Relaxed point defects in Hf3ZrO8 (P1)

Each is one defect in a periodic cell, named by the atoms that it adds and removes. Nearby atoms may have rearranged, and its site needn't be the most stable one. Unless it was free, the lattice is the bulk crystal's, which may come from another functional.

O in place of one Hf atom (Hf23O65Zr8, charge -6), loosely relaxed in r2SCAN:
96
Lattice="-0.0023 -0.0165 10.5124 10.0809 -0.0064 5.2557 -0.0294 10.1297 5.2562" pbc="T T T"
O 0.921 0.251 1.754
Zr 2.658 0.123 2.589
O 2.645 2.284 2.65
O 1.087 3.631 3.744
O 4.313 1.245 3.871
O 1.71 5.903 4.295
O 6.78 0.638 4.429
O 1.715 0.617 4.458
Hf 2.609 2.476 4.747
Hf 0.148 4.882 5.155
Hf 10.038 0.005 5.302
O 0.923 8.181 5.678
O 5.978 3.227 5.753
O 1.089 3.168 6.013
O 8.626 1.205 6.258
O 3.608 1.304 6.311
O 3.615 6.369 6.297
O 3.679 3.853 6.484
O 0.902 0.675 7.048
O 6.001 0.729 7.024
O 0.961 5.74 6.963
O 5.974 5.796 6.993
Hf 4.986 2.555 7.492
Hf 0.01 7.59 7.451
Hf 4.984 7.619 7.531
Hf -0.009 2.52 7.62
Zr 7.72 5.016 7.846
Zr 2.664 0.061 7.863
Zr 7.831 0.104 7.869
Zr 2.653 5.086 7.869
O 6.655 3.191 8.396
O 1.697 8.198 8.372
O 6.692 8.303 8.383
O 1.683 3.244 8.518
O 9.053 6.386 8.822
O 4.029 1.313 8.89
O 4.021 6.345 8.889
O 9.044 1.243 9.101
O 4.058 3.823 9.119
O 4.026 8.868 9.118
O 8.721 4.004 9.373
O 6.677 0.721 9.626
O 1.635 5.827 9.616
O 6.64 5.863 9.607
O 1.639 0.804 9.689
Hf 2.635 7.617 10.137
Hf 7.73 7.558 10.145
Hf 7.7 2.523 10.195
Hf 2.704 2.576 10.205
Hf 10.005 0.039 10.494
Hf 5.024 5.104 10.507
Hf 5.031 10.121 10.561
O 0.959 8.345 11.014
O 6.036 8.294 11.031
O 6.076 3.306 11.101
O 1.245 3.594 11.179
O 3.794 1.233 11.4
O 8.7 6.285 11.475
O 3.723 6.406 11.454
O 8.663 1.293 11.636
O 3.765 3.837 11.662
O 8.667 8.813 11.729
O 3.645 8.894 11.747
O 8.791 3.751 11.841
O 0.922 5.909 12.222
O 6.002 0.691 12.27
O 6.025 5.802 12.268
Hf 4.897 2.494 12.83
Hf 4.983 7.576 12.779
Zr 2.216 4.504 12.955
Zr 7.71 5.016 13.089
Zr 7.69 0.024 13.17
O 1.643 8.378 13.64
O 6.69 3.189 13.7
O 6.678 8.318 13.664
O 9.071 6.325 14.119
O 9.088 1.27 14.238
O 4.225 6.458 14.306
O 9.089 8.842 14.343
O 3.995 8.926 14.335
O 9.137 3.767 14.397
O 3.962 3.882 14.358
O 6.756 5.736 14.909
Hf 2.666 7.571 15.336
Hf 7.693 7.586 15.349
Hf 7.742 2.54 15.486
Hf 4.974 5.094 15.726
Hf 5.026 10.08 15.714
Hf 10.016 5.075 15.796
O 6.014 8.281 16.28
O 8.558 3.904 16.845
O 8.697 6.417 16.751
O 3.651 8.871 16.984
O 8.662 8.901 16.956
Hf 10.029 7.651 18.025
O 9.064 8.862 19.62

O in place of one Hf atom (Hf23O65Zr8, charge -1, atomic moments summing to 0.9 μB), loosely relaxed in r2SCAN:
96
Lattice="-0.0023 -0.0165 10.5124 10.0809 -0.0064 5.2557 -0.0294 10.1297 5.2562" pbc="T T T"
O 0.99 0.752 1.763
Zr 2.728 0.043 2.658
O 1.675 3.166 3.32
O 4.13 1.233 3.64
O 1.702 0.258 4.402
O 6.729 0.717 4.41
O 1.681 5.816 4.386
O 1.953 2.711 4.651
Hf 4.936 0.104 5.247
Hf 4.967 5.022 5.259
Hf 0.001 10.104 5.269
O 1.061 3.256 5.535
O 6.053 3.274 5.79
O 0.981 8.321 5.793
O 8.734 1.273 6.297
O 3.644 6.406 6.281
O 3.724 1.267 6.43
O 3.817 3.941 6.628
O 0.95 0.725 6.994
O 6.075 0.753 7
O 0.937 5.736 6.968
O 6.032 5.861 6.994
Hf 4.983 2.545 7.525
Hf 9.963 2.48 7.495
Hf 4.997 7.625 7.522
Zr 2.724 0.083 7.838
Zr 2.681 5.102 7.866
Zr 7.666 5.071 7.867
O 1.671 3.214 8.382
O 6.715 3.246 8.444
O 1.711 8.155 8.361
O 6.704 8.293 8.42
O 4.061 6.346 8.938
O 9.066 6.342 8.935
O 9.126 1.248 8.96
O 4.079 1.321 9.002
O 9.101 3.793 9.119
O 4.062 8.851 9.109
O 4.024 3.814 9.188
O 1.675 0.744 9.644
O 6.741 0.736 9.66
O 1.68 5.749 9.685
O 6.705 5.797 9.657
Hf 2.655 7.63 10.144
Hf 7.718 2.535 10.177
Hf 2.691 2.554 10.188
Hf 7.666 7.636 10.176
Hf 10.014 5.173 10.44
Hf 5.036 0.038 10.522
Hf 0 5.056 10.545
Hf 5.019 5.073 10.519
O 6.094 3.322 11.098
O 0.939 8.214 11.064
O 6.023 8.373 11.065
O 1.02 3.255 11.167
O 8.674 6.353 11.529
O 3.677 1.319 11.56
O 8.692 1.278 11.569
O 3.662 6.36 11.556
O 3.636 3.808 11.738
O 8.894 3.792 11.742
O 3.626 8.871 11.707
O 8.714 8.861 11.768
O 6.026 0.72 12.252
O 0.962 5.728 12.322
O 6.01 5.828 12.278
Hf -0.001 7.574 12.809
Hf 10.052 7.56 12.801
Hf 5.015 7.65 12.763
Hf 10.045 2.446 12.883
Hf 4.983 2.555 12.856
Zr 7.683 -0.014 13.139
Zr 7.697 5.027 13.129
Zr 7.672 10.107 13.142
Zr 2.78 5.133 13.162
O 6.804 3.162 13.649
O 1.665 8.309 13.675
O 6.701 8.289 13.691
O 9.101 1.237 14.21
O 4.231 3.938 14.208
O 9.079 6.288 14.171
O 4.034 6.438 14.198
O 4.051 8.928 14.348
O 9.119 3.753 14.429
O 9.069 8.801 14.403
O 6.714 5.738 14.903
Hf 7.693 2.509 15.426
Hf 7.68 7.541 15.432
Hf 2.688 7.653 15.406
Hf 10.011 10.053 15.801
O 6.033 8.345 16.303
O 8.715 6.31 16.798
O 8.682 3.765 17.004
O 8.699 8.834 17.028
O 3.661 8.902 16.973
O 9.068 8.841 19.669

O in place of one Hf atom (Hf23O65Zr8, charge -3, atomic moments summing to 0.9 μB), loosely relaxed in r2SCAN:
96
Lattice="-0.0023 -0.0165 10.5124 10.0809 -0.0064 5.2557 -0.0294 10.1297 5.2562" pbc="T T T"
O 0.996 0.732 1.752
Hf 0.008 2.539 2.284
Zr 2.716 0.05 2.697
O 1.607 3.335 3.01
O 4.179 1.203 3.638
O 1.703 0.24 4.388
O 6.753 0.694 4.411
O 1.616 5.881 4.385
Hf 4.963 0.084 5.25
Hf 4.972 5.025 5.245
O 2.13 3.08 5.297
O 0.825 3.236 5.717
O 6.09 3.271 5.79
O 0.973 8.321 5.785
O 8.741 1.259 6.281
O 3.628 6.4 6.277
O 3.769 1.236 6.446
O 3.904 3.97 6.681
O 0.941 0.699 7.017
O 6.112 0.748 6.988
O 0.923 5.725 6.983
O 6.03 5.869 6.992
Hf 5.014 2.528 7.536
Hf -0.015 7.566 7.532
Hf 4.992 7.624 7.517
Zr 2.722 0.085 7.833
Zr 7.742 -0.004 7.874
Zr 2.684 5.097 7.865
Zr 7.671 5.068 7.857
O 1.706 3.192 8.337
O 1.741 8.087 8.329
O 6.714 3.239 8.445
O 6.699 8.293 8.411
O 4.066 6.337 8.929
O 9.045 6.346 8.912
O 4.095 1.311 9.006
O 9.134 1.265 8.955
O 9.054 3.811 9.149
O 4.063 8.833 9.12
O 4.029 3.805 9.189
O 1.702 0.713 9.648
O 6.745 0.721 9.651
O 1.689 5.729 9.673
O 6.697 5.795 9.661
Hf 7.72 2.537 10.187
Hf 2.686 2.55 10.182
Hf 2.651 7.614 10.15
Hf 7.664 7.628 10.164
Hf 5.033 0.035 10.524
Hf -0.007 5.053 10.525
Hf 4.997 5.068 10.52
Hf 10.009 5.138 10.46
Hf -0.023 10.087 10.525
O 0.952 3.218 10.967
O 0.93 8.212 11.042
O 6.068 3.293 11.087
O 6.015 8.347 11.061
O 3.666 6.353 11.536
O 8.672 6.352 11.524
O 3.681 1.315 11.561
O 8.687 1.279 11.576
O 3.64 3.801 11.707
O 3.624 8.855 11.71
O 8.763 3.796 11.751
O 8.71 8.854 11.753
O 6.038 0.704 12.239
O 0.953 5.779 12.263
O 5.999 5.806 12.28
Hf 10.047 2.485 12.849
Hf -0.006 7.574 12.794
Hf 4.987 7.611 12.777
Hf 4.981 2.549 12.851
Zr 7.705 -0.004 13.136
Zr 7.68 5.023 13.135
Zr 2.663 4.99 13.203
O 6.805 3.135 13.648
O 1.662 8.325 13.658
O 6.704 8.277 13.674
O 9.121 1.24 14.207
O 4.276 3.921 14.203
O 9.078 6.298 14.169
O 4.011 6.406 14.215
O 4.053 8.915 14.342
O 9.099 3.769 14.397
O 9.088 8.813 14.386
O 6.711 5.748 14.911
Hf 7.724 2.497 15.439
Hf 2.679 7.647 15.39
Hf 7.687 7.562 15.418
Hf -0.007 10.11 15.778
O 6.025 8.332 16.291
O 8.692 6.318 16.786
O 8.717 3.779 17.018
O 8.693 8.837 17.012
O 3.66 8.9 16.972
O 9.068 8.843 19.658

O in place of one Hf atom (Hf23O65Zr8, charge -5, atomic moments summing to 0.9 μB), loosely relaxed in r2SCAN:
96
Lattice="-0.0023 -0.0165 10.5124 10.0809 -0.0064 5.2557 -0.0294 10.1297 5.2562" pbc="T T T"
O 0.876 0.169 1.787
Zr 2.626 0.057 2.612
O 2.436 2.302 2.668
O 1.167 3.568 3.639
O 4.243 1.256 3.793
O 1.696 5.841 4.306
O 6.749 0.665 4.409
O 1.724 0.614 4.479
Hf 2.621 2.489 4.787
Hf 0.076 4.97 5.189
Hf 5.046 -0.001 5.28
Hf 10.034 -0.007 5.3
O 0.915 8.148 5.666
O 5.986 3.225 5.751
O 1.058 3.217 5.962
O 8.627 1.197 6.249
O 3.622 1.293 6.307
O 3.623 6.354 6.287
O 3.675 3.832 6.475
O 5.997 0.725 7.016
O 0.955 5.756 6.987
O 5.98 5.792 6.988
O 0.916 0.694 7.052
Hf 5 2.545 7.496
Hf 0.013 7.62 7.463
Hf 4.99 7.607 7.526
Hf -0.007 2.536 7.603
Zr 7.732 5.017 7.845
Zr 2.664 0.051 7.873
Zr 7.82 0.097 7.869
Zr 2.65 5.08 7.869
O 6.667 3.199 8.393
O 1.709 8.196 8.387
O 6.689 8.307 8.384
O 1.694 3.231 8.498
O 9.072 6.385 8.844
O 4.032 1.302 8.918
O 4.029 6.341 8.894
O 9.042 1.237 9.093
O 4.06 3.818 9.126
O 4.021 8.865 9.124
O 8.776 3.982 9.349
O 6.664 0.716 9.627
O 1.638 5.834 9.609
O 6.657 5.854 9.607
O 1.639 0.802 9.716
Hf 7.713 7.574 10.141
Hf 7.722 2.517 10.177
Hf 2.706 2.575 10.204
Hf 2.638 7.606 10.156
Hf 10.009 0.043 10.494
Hf 5.036 5.098 10.499
O 6.015 8.3 11.023
O 0.957 8.351 11.019
O 6.092 3.295 11.089
O 1.293 3.644 11.17
O 3.743 1.251 11.487
O 8.715 6.286 11.466
O 3.706 6.37 11.47
O 8.673 1.301 11.632
O 3.805 3.814 11.694
O 8.645 8.802 11.722
O 8.771 3.766 11.837
O 3.643 8.884 11.754
O 0.937 5.937 12.223
O 6.011 0.71 12.259
O 6.036 5.805 12.259
Hf 5.006 2.52 12.83
Hf 4.985 7.576 12.785
Zr 2.297 4.606 12.93
Zr 7.727 5.043 13.096
Zr 7.699 0.031 13.166
O 6.723 3.2 13.697
O 6.679 8.308 13.661
O 1.641 8.372 13.651
O 9.069 6.342 14.124
O 9.087 1.281 14.231
O 3.982 3.838 14.343
O 4.173 6.412 14.266
O 9.086 8.844 14.347
O 9.155 3.778 14.396
O 3.999 8.909 14.353
O 6.743 5.745 14.907
Hf 2.664 7.551 15.338
Hf 7.686 7.595 15.359
Hf 7.766 2.543 15.498
Hf 4.977 5.077 15.724
Hf 5 10.101 15.739
Hf 10.024 5.087 15.797
O 6.005 8.297 16.282
O 8.579 3.905 16.846
O 8.697 6.421 16.763
O 3.638 8.856 16.986
O 8.659 8.909 16.957
Hf 10.023 7.663 18.025
O 9.053 8.871 19.619

O in place of one Hf atom (Hf23O65Zr8, charge +1, atomic moments summing to 0.9 μB), loosely relaxed in r2SCAN:
96
Lattice="-0.0023 -0.0165 10.5124 10.0809 -0.0064 5.2557 -0.0294 10.1297 5.2562" pbc="T T T"
O 0.978 0.654 1.594
O 1.679 3.153 3.11
O 4.098 1.265 3.674
O 1.677 0.71 4.298
O 6.716 0.726 4.393
O 1.747 5.644 4.37
Hf 2.658 2.542 4.88
Hf 5.067 0.004 5.249
Hf 5.07 4.99 5.242
Hf -0.01 5.115 5.25
O 6.052 3.222 5.806
O 1.015 3.28 5.788
O 0.93 7.65 5.8
O 3.647 1.245 6.237
O 3.708 6.295 6.274
O 8.554 1.421 6.462
O 3.699 3.756 6.501
O 0.982 0.736 7.037
O 5.938 0.667 7.041
O 0.959 5.77 7.038
O 6.022 5.806 7
Hf 5.047 2.492 7.532
Hf 9.951 2.613 7.514
Hf 5.05 7.577 7.498
Zr 7.772 0.029 7.814
Zr 2.726 5.037 7.867
Zr 7.717 5.133 7.897
Zr 2.782 10.089 7.928
O 6.715 3.27 8.412
O 1.649 8.324 8.406
O 6.769 8.285 8.44
O 1.687 3.207 8.463
O 3.852 1.262 8.924
O 9.149 1.281 8.937
O 4.061 6.336 8.902
O 9.131 6.37 8.967
O 4.084 3.808 9.13
O 9.102 3.825 9.105
O 4.07 8.847 9.085
O 6.669 0.775 9.608
O 1.682 5.775 9.633
O 6.739 5.805 9.675
O 1.529 0.767 9.881
Hf 7.72 2.554 10.143
Hf 2.66 7.562 10.132
Hf 2.73 2.66 10.226
Hf 7.748 7.63 10.266
Hf 5.019 0 10.47
Hf 10.066 0.017 10.495
Hf 5.069 5.086 10.508
O 0.767 0.131 10.796
O 1.009 3.293 11.082
O 6.057 3.272 11.06
O 6.015 8.318 11.05
O 1.032 8.359 11.077
O 3.623 1.256 11.531
O 8.715 1.287 11.479
O 3.665 6.327 11.509
O 8.661 6.298 11.598
O 3.704 3.788 11.728
O 8.722 3.8 11.724
O 3.653 8.829 11.706
O 8.674 8.794 11.783
O 5.972 0.726 12.239
O 0.968 5.827 12.252
O 5.993 5.779 12.276
Hf 5.051 2.535 12.796
Hf 10.06 2.557 12.785
Hf 5.04 7.584 12.783
Hf 9.975 7.608 12.849
Zr 2.66 10.049 13.005
Zr 7.723 0.071 13.094
Zr 2.641 5.018 13.096
Zr 7.705 5.049 13.144
O 6.689 3.251 13.693
O 6.698 8.271 13.691
O 1.611 8.327 13.779
O 8.964 1.373 14.04
O 4.043 6.311 14.153
O 9.076 6.35 14.224
O 4.043 8.852 14.333
O 4.039 3.765 14.372
O 9.111 3.82 14.38
O 9.064 8.888 14.393
O 6.71 5.787 14.922
Hf 7.782 2.464 15.419
Hf 2.753 7.478 15.359
Hf 7.689 7.621 15.422
Hf 10.045 5.086 15.756
O 6.013 8.361 16.316
O 8.705 6.386 16.813
O 3.601 8.808 16.94
O 8.725 3.888 16.982
O 8.707 8.891 16.962
Hf 10.047 7.609 18.015
O 8.937 8.833 19.511

O in place of one Zr atom (Hf24O65Zr7, charge -2), loosely relaxed in r2SCAN:
96
Lattice="-0.0023 -0.0165 10.5124 10.0809 -0.0064 5.2557 -0.0294 10.1297 5.2562" pbc="T T T"
O 0.834 0.681 2.004
O 2.002 0.428 2.83
O 1.671 3.288 3.171
O 4.259 1.438 3.859
O 1.651 0.727 4.259
O 6.811 0.667 4.432
O 1.681 5.813 4.415
Hf 2.772 2.59 4.854
Hf 4.988 0.031 5.186
Hf 0.002 5.04 5.227
Hf -0.023 10.072 5.232
O 0.999 3.199 5.742
O 6.052 3.299 5.787
O 0.964 8.3 5.79
O 3.615 1.295 6.291
O 8.82 1.283 6.289
O 3.626 6.357 6.323
O 3.669 3.826 6.469
O 0.98 0.714 6.914
O 6.034 0.77 6.977
O 0.879 5.628 7.009
O 5.983 5.834 7.01
Hf 0.005 2.53 7.501
Hf 5.009 2.554 7.523
Hf 0 7.53 7.516
Hf 4.923 7.714 7.541
Hf 10.034 2.615 7.586
Zr 2.693 0.026 7.849
Zr 7.713 0.007 7.852
Zr 2.639 5.124 7.909
Zr 7.664 5.11 7.867
O 1.691 3.177 8.388
O 6.704 3.24 8.415
O 1.718 7.717 8.391
O 6.728 8.282 8.415
O 4.029 1.29 8.862
O 9.084 6.344 8.908
O 9.061 1.284 8.953
O 4.091 6.319 8.954
O 4.067 3.8 9.117
O 9.061 3.8 9.121
O 4.121 8.811 9.164
O 6.707 0.725 9.638
O 1.692 0.688 9.703
O 6.721 5.776 9.666
O 1.759 5.554 9.774
Hf 2.708 7.617 10.1
Hf 7.681 2.53 10.167
Hf 2.689 2.56 10.17
Hf 7.7 7.605 10.164
Hf 4.988 0.001 10.528
Hf 5.009 5.079 10.521
O 1.011 8.337 11.024
O 0.967 3.186 11.083
O 6.066 3.319 11.075
O 6.056 8.326 11.077
O 3.829 1.42 11.391
O 8.683 1.254 11.536
O 8.699 6.319 11.519
O 3.666 6.394 11.566
O 8.722 3.769 11.733
O 3.65 3.855 11.748
O 3.674 8.914 11.725
O 8.685 8.863 11.72
O 6.027 0.714 12.288
O 0.937 5.774 12.283
O 5.998 5.807 12.283
Hf 4.966 2.478 12.786
Hf 0.002 7.583 12.778
Hf 5.018 7.648 12.772
Zr 7.704 -0.019 13.132
Zr 7.688 5.023 13.113
Zr 2.685 5.132 13.144
O 6.724 3.185 13.675
O 1.675 8.297 13.674
O 6.726 8.3 13.68
O 9.13 1.24 14.156
O 9.092 6.283 14.181
O 4.062 6.405 14.224
O 4.066 8.906 14.306
O 9.09 3.753 14.388
O 4.036 3.894 14.363
O 9.111 8.833 14.356
O 6.714 5.773 14.906
Hf 7.714 2.495 15.408
Hf 7.701 7.574 15.41
Hf 2.716 7.669 15.456
Hf 10.061 5.013 15.764
Hf 5.014 5.101 15.79
Hf 9.967 10.089 15.77
O 6.101 8.341 16.333
O 8.704 6.335 16.786
O 3.711 8.838 16.854
O 8.689 3.796 17.005
O 8.735 8.852 16.986
O 9.104 8.84 19.63

O in place of one Zr atom (Hf24O65Zr7, charge -4), loosely relaxed in r2SCAN:
96
Lattice="-0.0023 -0.0165 10.5124 10.0809 -0.0064 5.2557 -0.0294 10.1297 5.2562" pbc="T T T"
O 0.798 0.562 1.804
O 1.955 1.477 1.827
Hf 0.138 2.471 2.315
O 1.544 3.536 3.333
O 4.249 1.385 3.832
O 6.799 0.647 4.423
O 1.536 0.923 4.448
O 1.69 5.891 4.452
Hf 2.693 2.482 4.837
Hf 0.019 0.004 5.211
Hf 4.994 0.018 5.18
Hf 0.054 5.001 5.225
Hf 5.021 5.074 5.294
O 6.062 3.268 5.809
O 0.953 8.269 5.766
O 1.056 3.264 5.877
O 8.694 1.239 6.261
O 3.618 1.272 6.291
O 3.641 6.335 6.322
O 3.711 3.805 6.537
O 8.732 3.764 6.543
O 6.001 0.728 6.993
O 0.917 5.667 7.038
O 6.005 5.792 7.025
O 0.932 0.682 7.066
Hf 0.017 2.517 7.545
Hf 0.022 7.548 7.509
Hf 4.938 7.666 7.546
Hf 4.986 2.512 7.563
Zr 2.677 -0.012 7.832
Zr 7.718 0.003 7.836
Zr 2.645 5.039 7.926
Zr 7.694 5.034 7.873
O 6.675 3.219 8.442
O 1.699 7.869 8.415
O 6.729 8.25 8.417
O 1.69 3.148 8.468
O 3.99 1.237 8.833
O 9.038 1.268 8.894
O 4.069 6.27 8.935
O 9.088 6.299 8.887
O 4.044 3.737 9.203
O 9.038 3.767 9.189
O 4.154 8.759 9.175
O 6.721 0.716 9.629
O 1.691 0.628 9.732
O 1.726 5.629 9.744
O 6.697 5.762 9.671
Hf 2.698 7.604 10.094
Hf 7.708 2.515 10.18
Hf 7.698 7.549 10.155
Hf 2.642 2.421 10.288
Hf 5 5.026 10.534
Hf 10.002 10.063 10.457
O 0.927 3.277 11.033
O 1.038 8.362 11.04
O 6.124 3.354 11.118
O 6.082 8.311 11.087
O 4.108 1.458 11.269
O 8.731 1.254 11.516
O 8.722 6.287 11.498
O 3.685 6.361 11.557
O 8.698 8.84 11.721
O 3.685 8.883 11.721
O 3.632 3.803 11.83
O 8.749 3.755 11.776
O 6.098 0.674 12.301
O 0.978 5.822 12.265
O 6.012 5.806 12.295
Hf 5.006 2.451 12.814
Hf 0.003 7.577 12.775
Hf 5.028 7.626 12.769
Zr 7.698 5.008 13.113
Zr 2.692 5.144 13.191
O 6.73 3.177 13.692
O 1.685 8.276 13.673
O 6.718 8.29 13.698
O 9.12 1.223 14.184
O 9.083 6.289 14.164
O 4.085 6.384 14.234
O 4.073 8.871 14.306
O 9.078 3.754 14.409
O 4.029 3.854 14.396
O 9.115 8.834 14.356
O 6.723 5.745 14.922
Hf 7.715 2.489 15.443
Hf 7.742 7.567 15.409
Hf 2.714 7.671 15.478
Hf 10.062 5.018 15.779
Hf 5.031 10.055 15.752
O 6.123 8.291 16.34
O 8.708 6.309 16.785
O 3.742 8.829 16.876
O 8.733 8.817 16.988
Zr 7.709 10.071 18.374
O 9.093 8.782 19.617

O in place of one Zr atom (Hf24O65Zr7, charge -6), loosely relaxed in r2SCAN:
96
Lattice="-0.0023 -0.0165 10.5124 10.0809 -0.0064 5.2557 -0.0294 10.1297 5.2562" pbc="T T T"
Hf 0.74 1.885 2.392
O 1.524 3.517 3.383
O 4.282 1.415 3.913
O 1.495 1.021 4.318
O 6.823 0.619 4.465
O 1.71 5.857 4.451
Hf 2.723 2.567 4.897
Hf 5.007 0.025 5.207
Hf 0.035 5.033 5.248
Hf 5.016 5.086 5.306
O 0.879 8.124 5.651
O 5.951 3.23 5.787
O 1.045 3.272 5.91
O 3.588 1.262 6.279
O 8.798 1.32 6.272
O 3.63 6.362 6.326
O 3.642 3.82 6.543
O 0.918 0.721 7.028
O 6.037 0.735 7.006
O 0.893 5.691 7.047
O 5.979 5.784 7.028
O 0.42 10.019 7.228
Hf 0.024 7.681 7.488
Hf 4.913 7.695 7.545
Hf 4.964 2.525 7.558
Hf 0.005 2.553 7.596
Zr 7.857 0.076 7.821
Zr 7.703 5.022 7.88
Zr 2.588 5.088 7.968
O 6.649 3.196 8.442
O 1.731 7.772 8.396
O 6.707 8.262 8.393
O 1.652 3.19 8.548
O 3.89 1.252 8.746
O 4.047 6.306 8.946
O 9.077 6.356 8.86
O 9.112 1.347 8.972
O 4.056 3.77 9.185
O 4.113 8.804 9.161
O 8.879 3.923 9.304
O 6.796 0.701 9.625
O 6.652 5.8 9.647
O 1.661 0.612 9.788
O 1.699 5.604 9.797
Hf 2.698 7.622 10.104
Hf 7.659 7.552 10.13
Hf 7.694 2.566 10.194
Hf 2.702 2.398 10.33
Hf 10.048 0.068 10.476
Hf 4.988 5.062 10.541
Hf 9.975 10.011 10.512
O 4.479 1.643 10.946
O 5.982 8.268 11.035
O 1.04 8.438 11.01
O 0.9 3.171 11.183
O 6.205 3.487 11.174
O 8.695 6.287 11.473
O 8.675 1.279 11.561
O 3.655 6.402 11.564
O 8.494 8.797 11.626
O 3.662 8.908 11.718
O 8.779 3.765 11.829
O 3.688 3.889 11.808
O 2.566 1.634 12.305
O 0.956 5.828 12.286
O 5.997 5.868 12.305
O 5.998 0.565 12.368
Hf 4.896 2.38 12.785
Hf 5.029 7.656 12.765
Zr 7.661 5.002 13.077
Zr 2.605 10.113 13.066
Zr 2.662 5.133 13.191
O 1.676 8.266 13.641
O 6.67 3.148 13.696
O 6.691 8.348 13.699
O 9.03 6.34 14.099
O 9.103 1.251 14.195
O 4.067 6.399 14.233
O 4.05 8.888 14.284
O 9.075 3.766 14.396
O 3.995 3.876 14.405
O 9.081 8.867 14.379
O 6.701 5.742 14.912
Hf 7.744 7.557 15.366
Hf 7.702 2.524 15.461
Hf 2.703 7.66 15.454
Hf 5.104 10.007 15.692
Hf 10.045 4.921 15.858
O 6.106 8.242 16.326
O 8.753 6.366 16.756
O 3.728 8.866 16.834
O 8.473 3.88 16.879
O 8.717 8.867 16.967
Hf 10.046 7.597 18.006
Zr 7.695 10.107 18.401
O 9.073 8.813 19.58

O in place of one Zr atom (Hf24O65Zr7, charge -1, atomic moments summing to 0.9 μB), loosely relaxed in r2SCAN:
96
Lattice="-0.0023 -0.0165 10.5124 10.0809 -0.0064 5.2557 -0.0294 10.1297 5.2562" pbc="T T T"
O 1.023 0.721 2
O 1.94 0.185 2.894
O 1.69 3.269 3.179
O 4.231 1.428 3.843
O 1.671 0.668 4.233
O 6.809 0.669 4.433
O 1.673 5.814 4.406
Hf 2.794 2.605 4.869
Hf 4.988 0.035 5.184
Hf 0.006 5.042 5.232
O 1.012 3.206 5.745
O 6.063 3.306 5.791
O 0.967 8.322 5.818
O 3.623 1.291 6.287
O 8.886 1.28 6.285
O 3.621 6.354 6.321
O 3.68 3.819 6.469
O 0.988 0.727 6.9
O 6.049 0.781 6.972
O 0.899 5.669 7.007
O 5.984 5.841 7.011
Hf 0.01 2.528 7.501
Hf 5.022 2.548 7.525
Hf 4.913 7.709 7.541
Hf 10.037 2.636 7.599
Zr 2.691 0.026 7.849
Zr 7.711 0.008 7.857
Zr 2.654 5.11 7.896
Zr 7.661 5.107 7.861
O 1.685 3.203 8.398
O 6.71 3.24 8.419
O 1.697 7.804 8.405
O 6.707 8.293 8.417
O 4.027 1.289 8.863
O 9.101 1.268 8.936
O 9.077 6.336 8.901
O 4.071 6.327 8.956
O 4.062 3.802 9.123
O 9.075 3.793 9.12
O 4.093 8.823 9.16
O 6.716 0.73 9.635
O 1.679 0.704 9.697
O 1.71 5.666 9.717
O 6.714 5.777 9.66
Hf 2.726 7.627 10.145
Hf 7.684 2.529 10.167
Hf 2.691 2.554 10.174
Hf 7.677 7.595 10.155
Hf 4.985 0.001 10.528
Hf 5.008 5.076 10.523
O 1.015 8.348 11.038
O 0.989 3.216 11.091
O 6.078 3.324 11.077
O 6.045 8.328 11.072
O 3.819 1.409 11.406
O 8.677 1.251 11.533
O 8.695 6.321 11.514
O 3.663 6.389 11.568
O 8.735 3.769 11.737
O 3.658 3.854 11.749
O 3.671 8.909 11.727
O 8.686 8.866 11.719
O 6.019 0.716 12.286
O 0.945 5.772 12.273
O 5.997 5.811 12.282
Hf 4.967 2.478 12.786
Hf 10.018 7.521 12.751
Hf 0.004 7.57 12.779
Hf 5.02 7.644 12.78
Zr 7.693 -0.019 13.127
Zr 7.674 5.006 13.111
Zr 2.687 5.129 13.145
O 6.725 3.179 13.684
O 1.655 8.316 13.692
O 6.724 8.31 13.676
O 9.127 1.23 14.142
O 9.072 6.278 14.168
O 4.056 6.405 14.224
O 4.058 8.906 14.309
O 9.087 3.747 14.397
O 4.043 3.895 14.371
O 9.112 8.828 14.351
O 6.706 5.78 14.901
Hf 7.72 2.488 15.415
Hf 7.689 7.571 15.406
Hf 2.712 7.666 15.455
Hf 10.042 5.024 15.759
Hf 5.021 5.105 15.793
Hf 9.945 10.074 15.796
O 6.089 8.345 16.332
O 8.702 6.333 16.776
O 3.701 8.841 16.857
O 8.698 3.797 17.011
O 8.73 8.846 16.987
O 9.087 8.825 19.623
Hf 10.039 10.033 20.952
